Relaxed surfaces of GaSe (Pbca)

Miller indices refer to the conventional cell with roughly a = 10.1 Å, b = 6.0 Å, c = 6.0 Å. A slab's termination, or an adsorbate's site, needn't be the most stable one. Unless it was free, the lattice is the bulk crystal's, which may come from another functional.

A (120) slab (32 Ga and 32 Se atoms), relaxed in r2SCAN+rVV10 with the first 20 atoms held:
64
Lattice="6.1121 0 0 0 20.7902 0 0 0 25.7915" pbc="T T F"
Se 5.767 11.773 11.335
Ga 3.32 11.373 11.432
Ga 0.264 14.147 11.385
Se 2.711 13.747 11.482
Se 2.711 1.598 12.034
Ga 5.848 19.576 12.121
Ga 0.264 1.214 12.183
Se 3.402 19.192 12.271
Se 3.402 7.043 12.822
Ga 5.848 6.643 12.919
Ga 2.792 9.417 12.872
Se 0.346 9.017 12.97
Se 0.346 17.658 13.521
Ga 3.32 14.846 13.609
Ga 2.792 17.275 13.67
Se 5.767 14.462 13.758
Se 5.767 2.314 14.309
Ga 3.32 1.914 14.407
Ga 0.264 4.687 14.36
Se 2.711 4.287 14.457
Se 0.625 7.13 6.89
Se 5.732 12.249 7.447
Se 0.501 15.852 7.548
Se 5.64 0.724 8.048
Ga 5.714 5.381 8.086
Ga 3.619 12.789 8.204
Ga 2.513 14.987 8.267
Se 2.582 2.687 8.503
Ga 0.08 2.985 8.606
Se 3.756 6.848 8.63
Ga 5.843 8.251 8.811
Ga 3.474 0.433 8.885
Se 2.677 10.746 9.114
Ga 0.141 10.662 9.159
Se 3.553 16.666 9.649
Ga 5.964 16.117 9.858
Ga 2.739 19.02 9.903
Se 0.345 18.569 9.971
Se 0.5 6.493 10.525
Ga 3.246 3.591 10.75
Ga 2.862 5.99 10.7
Se 5.705 3.217 10.996
Se 2.649 12.844 14.795
Ga 0.19 12.47 15.042
Ga 5.918 10.071 15.091
Se 3.556 9.567 15.267
Se 3.401 18.282 15.821
Ga 5.795 17.831 15.889
Ga 2.908 20.734 15.934
Se 0.497 20.185 16.143
Ga 3.197 5.398 16.633
Se 5.733 5.314 16.677
Ga 0.418 15.627 16.907
Ga 2.787 7.809 16.98
Se 0.7 9.213 17.161
Ga 3.136 13.076 17.186
Se 5.638 13.373 17.289
Ga 5.569 1.073 17.524
Ga 0.563 3.271 17.588
Ga 2.658 10.68 17.706
Se 2.584 15.336 17.743
Se 3.557 0.208 18.243
Se 2.676 3.811 18.344
Se 3.681 8.93 18.902

A (111) slab (24 Ga and 24 Se atoms), relaxed in r2SCAN+rVV10 with the first 18 atoms held:
48
Lattice="8.7323 0 0 4.2781 10.8347 0 0 0 26.2617" pbc="T T F"
Se 8.576 6.425 10.965
Se 8.536 9.686 11.301
Se 5.914 4.07 11.753
Se 4.694 9.479 11.771
Se 2.071 3.863 12.222
Ga 10.687 6.311 12.243
Ga 8.178 0.742 12.588
Ga 6.883 6.089 12.747
Ga 4.374 0.52 13.093
Ga 4.182 2.997 13.169
Ga 5.951 8.263 13.514
Ga 9.11 2.775 13.673
Ga 10.88 8.041 14.018
Se 10.764 10.489 14.039
Se 8.141 4.873 14.491
Se 6.921 10.282 14.509
Se 4.298 4.666 14.961
Se 4.258 7.927 15.296
Se 4.095 8.457 7.048
Se 10.063 5.813 7.481
Se 5.051 0.493 7.575
Se 6.286 5.445 8.111
Ga 11.099 7.69 8.542
Ga 5.693 7.812 8.603
Ga 4.026 2.15 8.873
Se 1.808 1.087 9.029
Ga 8.54 4.936 9.043
Ga 10.166 9.879 9.317
Ga 8.697 2.518 9.602
Ga 4.654 4.45 9.669
Ga 6.452 9.661 10.065
Se 3.667 6.574 10.423
Se 6.936 1.103 10.494
Se 1.62 2.414 15.768
Se 9.168 7.779 15.839
Ga 6.383 4.691 16.197
Ga 8.18 9.902 16.593
Ga 8.592 0.999 16.66
Ga 2.668 4.473 16.945
Se 6.748 2.43 17.233
Ga 4.294 9.416 17.219
Ga 4.53 1.368 17.389
Ga 7.142 6.54 17.659
Ga 10.468 6.662 17.719
Se 6.548 8.907 18.15
Se 3.505 3.025 18.687
Se 11.503 8.54 18.781
Se 8.739 5.895 19.214
